Relaxed structures: P4/ncc Sr3SiO5(110) on P3221 SiO2(10-10)

1 cell of Sr3SiO5(110) on 4 of SiO2(10-10), with [1-10] along [1-210]; the film is strained by −0.1% and −0.2% in the plane and +0.3% along its normal. The learned potential PET-MAD placed the film on the substrate, for up to three pairs of terminations. DFT then relaxed up to 6 Å on each side of the interface, with the rest of the substrate held and the rest of the film rigid, and the same atoms of each slab alone.

The interface (O200Si76Sr48), relaxed in r2SCAN+rVV10:
324
Lattice="9.748 0 0 0 10.7655 0 0 0 56" pbc="T T F"
O 0.984 3.945 7.22
O 5.858 3.945 7.22
O 0.984 9.328 7.22
O 5.858 9.328 7.22
O 2.752 0.761 7.458
O 7.627 0.761 7.458
O 2.752 6.143 7.458
O 7.627 6.143 7.458
Si 1.468 5.165 8.009
Si 6.342 5.165 8.009
Si 1.468 10.547 8.009
Si 6.342 10.547 8.009
Si 3.838 1.584 8.227
Si 8.713 1.584 8.227
Si 3.838 6.967 8.227
Si 8.713 6.967 8.227
O 0.406 1.032 8.315
O 5.28 1.032 8.315
O 0.406 6.415 8.315
O 5.28 6.415 8.315
O 3.558 2.802 9.171
O 8.432 2.802 9.171
O 3.558 8.185 9.171
O 8.432 8.185 9.171
O 1.97 4.863 9.573
O 6.844 4.863 9.573
O 1.97 10.246 9.573
O 6.844 10.246 9.573
Si 2.636 3.586 10.268
Si 7.51 3.586 10.268
Si 2.636 8.969 10.268
Si 7.51 8.969 10.268
O 1.626 2.47 10.843
O 6.5 2.47 10.843
O 1.626 7.852 10.843
O 6.5 7.852 10.843
O 3.572 4.16 11.455
O 8.446 4.16 11.455
O 3.572 9.543 11.455
O 8.446 9.543 11.455
O 4.532 1.18 11.978
O 9.406 1.18 11.978
O 4.532 6.563 11.978
O 9.406 6.563 11.978
Si 1.129 1.802 12.223
Si 6.003 1.802 12.223
Si 1.129 7.185 12.223
Si 6.003 7.185 12.223
Si 3.569 0 12.524
Si 8.443 0 12.524
Si 3.569 5.383 12.524
Si 8.443 5.383 12.524
O 2.092 0.604 12.749
O 6.966 0.604 12.749
O 2.092 5.987 12.749
O 6.966 5.987 12.749
O 1.107 2.984 13.318
O 5.981 2.984 13.318
O 1.107 8.367 13.318
O 5.981 8.367 13.318
O 4.112 4.779 13.916
O 8.986 4.779 13.916
O 4.112 10.161 13.916
O 8.986 10.161 13.916
Si 0.173 3.588 14.484
Si 5.047 3.588 14.484
Si 0.173 8.971 14.484
Si 5.047 8.971 14.484
O 4.112 2.398 15.052
O 8.986 2.398 15.052
O 4.112 7.781 15.052
O 8.986 7.781 15.052
O 1.107 4.193 15.65
O 5.981 4.193 15.65
O 1.107 9.575 15.65
O 5.981 9.575 15.65
O 2.092 1.19 16.219
O 6.966 1.19 16.219
O 2.092 6.573 16.219
O 6.966 6.573 16.219
Si 3.569 1.794 16.445
Si 8.443 1.794 16.445
Si 3.569 7.177 16.445
Si 8.443 7.177 16.445
Si 1.132 0 16.745
Si 6.006 0 16.745
Si 1.132 5.383 16.745
Si 6.006 5.383 16.745
O 4.529 0.604 16.971
O 9.403 0.604 16.971
O 4.529 5.987 16.971
O 9.403 5.987 16.971
O 3.544 2.984 17.539
O 8.418 2.984 17.539
O 3.544 8.367 17.539
O 8.418 8.367 17.539
O 1.675 4.779 18.137
O 6.549 4.779 18.137
O 1.675 10.161 18.137
O 6.549 10.161 18.137
Si 2.61 3.588 18.705
Si 7.484 3.588 18.705
Si 2.61 8.971 18.705
Si 7.484 8.971 18.705
O 1.675 2.398 19.273
O 6.549 2.398 19.273
O 1.675 7.781 19.273
O 6.549 7.781 19.273
O 3.544 4.193 19.871
O 8.418 4.193 19.871
O 3.544 9.575 19.871
O 8.418 9.575 19.871
O 4.529 1.19 20.44
O 9.403 1.19 20.44
O 4.529 6.573 20.44
O 9.403 6.573 20.44
Si 1.132 1.794 20.666
Si 6.006 1.794 20.666
Si 1.132 7.177 20.666
Si 6.006 7.177 20.666
Si 3.569 0 20.966
Si 8.443 0 20.966
Si 3.569 5.383 20.966
Si 8.443 5.383 20.966
O 2.092 0.604 21.192
O 6.966 0.604 21.192
O 2.092 5.987 21.192
O 6.966 5.987 21.192
O 1.107 2.984 21.76
O 5.981 2.984 21.76
O 1.107 8.367 21.76
O 5.981 8.367 21.76
O 4.112 4.767 22.359
O 9.005 4.801 22.353
O 4.117 10.157 22.359
O 9.003 10.19 22.356
Si 5.034 3.569 22.921
Si 0.21 9.018 22.949
Si 5.041 8.962 22.914
Si 0.209 3.629 22.951
O 8.94 2.446 23.443
O 8.961 7.79 23.371
O 4.162 2.338 23.491
O 4.137 7.77 23.523
O 5.928 4.207 24.124
O 5.995 9.571 24.078
O 1.07 4.149 24.182
O 1.029 9.552 24.205
O 2.196 0.896 24.463
O 2.216 6.265 24.501
O 6.878 1.29 24.596
O 6.899 6.668 24.566
Si 8.446 7.119 24.714
Si 3.538 1.688 24.828
Si 8.412 1.781 24.786
Si 3.52 7.104 24.848
Si 6.021 0.035 25.105
Si 6.022 5.446 25.137
O 9.226 0.489 25.24
O 9.241 5.819 25.173
Si 1.072 0.088 25.375
Si 1.08 5.41 25.357
O 4.561 0.575 25.481
O 4.612 6.102 25.562
O 8.472 8.302 25.871
O 3.383 2.844 25.954
O 8.371 2.914 25.986
O 3.28 8.248 25.996
O 6.679 4.885 26.535
O 6.659 10.175 26.497
O 1.35 4.368 26.623
O 1.225 9.763 26.642
O 1.288 1.475 26.675
O 1.172 6.858 26.675
Si 2.04 2.894 26.936
Si 1.877 8.279 26.935
Si 7.629 9.005 26.985
Si 7.422 3.575 27.052
Sr 4.778 8.24 28.119
O 6.99 2.942 28.375
O 7.307 8.408 28.359
O 2.481 3.011 28.472
O 2.347 8.384 28.466
Sr 1.9 0.249 28.901
Sr 1.873 5.664 28.899
Sr 4.733 2.957 29.378
O 4.375 6.41 29.515
O 4.673 9.948 29.729
O 9.68 1.202 29.82
O 9.565 4.717 29.812
O 3.384 1.308 30.679
Sr 7.841 3.005 30.943
O 5.85 4.532 30.92
Si 4.627 5.605 30.928
Si 4.646 0.284 30.956
O 5.898 1.328 31.083
Sr 1.503 2.926 31.129
O 3.308 4.629 31.119
Si 9.537 5.686 31.128
O 1.093 6.679 31.081
Sr 6.667 8.391 31.076
Si 9.547 0.284 31.156
Sr 2.849 8.346 31.163
O 8.294 10.062 31.324
O 1.179 10.157 31.295
O 8.226 6.584 31.42
O 4.797 6.738 32.092
O 4.463 10.139 32.295
O 9.452 1.401 32.358
O 9.734 4.622 32.368
Sr 4.709 2.976 32.847
Sr 9.569 8.359 32.8
Sr 7.163 0.363 33.426
O 7.124 3.195 33.449
Sr 2.245 0.246 33.529
O 2.273 2.738 33.472
Sr 2.193 5.601 33.452
Sr 7.113 5.711 33.475
O 2.284 8.124 33.503
O 7.059 8.57 33.49
Sr 4.696 8.37 34.1
Sr 9.537 2.995 34.157
O 4.936 1.281 34.636
O 4.434 4.688 34.634
O 9.309 6.66 34.633
O 0.064 10.069 34.634
O 8.288 1.283 35.657
O 1.086 4.684 35.659
O 5.962 6.663 35.656
O 3.414 10.065 35.658
Si 4.686 0.291 35.912
Si 9.561 0.292 35.911
Sr 2.878 2.983 35.911
Sr 6.495 2.982 35.912
Si 4.688 5.675 35.912
Si 9.559 5.673 35.911
Sr 1.621 8.366 35.912
Sr 7.752 8.364 35.912
O 1.089 1.279 36.167
O 8.285 4.683 36.165
O 3.414 6.665 36.167
O 5.963 10.07 36.165
O 4.434 1.279 37.189
O 4.938 4.686 37.188
O 0.062 6.663 37.186
O 9.308 10.069 37.188
Sr 9.56 2.983 37.729
Sr 4.687 8.366 37.728
Sr 7.125 0.234 38.358
Sr 2.248 0.349 38.36
O 7.123 2.685 38.359
O 2.249 3.282 38.359
Sr 7.124 5.616 38.359
Sr 2.247 5.732 38.356
O 7.123 8.066 38.358
O 2.249 8.664 38.358
Sr 4.687 2.983 38.988
Sr 9.56 8.365 38.988
O 0.062 1.281 39.53
O 9.307 4.688 39.528
O 4.435 6.66 39.526
O 4.938 10.069 39.527
O 1.088 6.663 40.549
O 3.414 1.283 40.551
O 5.96 4.684 40.553
O 8.288 10.065 40.551
Si 4.687 0.292 40.805
Si 9.56 0.291 40.806
Sr 1.621 2.982 40.805
Sr 7.752 2.983 40.804
Si 4.685 5.673 40.804
Si 9.562 5.675 40.805
Sr 2.878 8.364 40.806
Sr 6.495 8.366 40.805
O 5.963 1.279 41.06
O 3.411 4.683 41.059
O 8.288 6.665 41.06
O 1.089 10.07 41.059
O 9.308 1.279 42.082
O 0.064 4.686 42.081
O 4.936 6.663 42.079
O 4.434 10.069 42.081
Sr 4.686 2.983 42.622
Sr 9.561 8.366 42.621
Sr 2.242 0.225 43.184
Sr 7.155 5.758 43.202
O 2.184 8.176 43.182
O 7.162 8.581 43.236
Sr 7.103 0.332 43.317
O 2.233 2.681 43.269
O 7.171 3.309 43.288
Sr 2.268 5.626 43.294
Sr 9.589 2.974 43.891
Sr 4.701 8.366 43.912
O 4.93 1.355 44.354
O 4.42 4.546 44.384
O 9.438 6.664 44.515
O 9.734 10.063 44.633
O 3.371 10.173 45.258
O 6.011 6.458 45.382
O 3.396 6.741 45.387
Si 4.695 0.28 45.579
O 8.199 1.344 45.572
Sr 6.396 3.1 45.648
O 1.069 4.558 45.56
Si 4.581 5.673 45.572
Sr 1.747 8.404 45.553
O 5.99 10.055 45.647
Sr 2.945 2.889 45.694
Sr 7.615 8.285 45.709
Si 9.708 5.734 45.838
Si 9.497 0.357 45.853
O 0.963 1.426 46.046
O 8.368 4.869 46.247
O 4.676 1.239 46.889
O 4.637 4.764 46.918
O 0.375 6.785 47.026
O 9.171 10.245 47.217
Sr 9.49 3.064 47.456
Sr 6.809 0.542 47.79
Sr 6.671 5.479 47.951
O 7.347 2.846 48.103
O 7.326 7.76 48.237
Sr 9.369 8.301 48.629
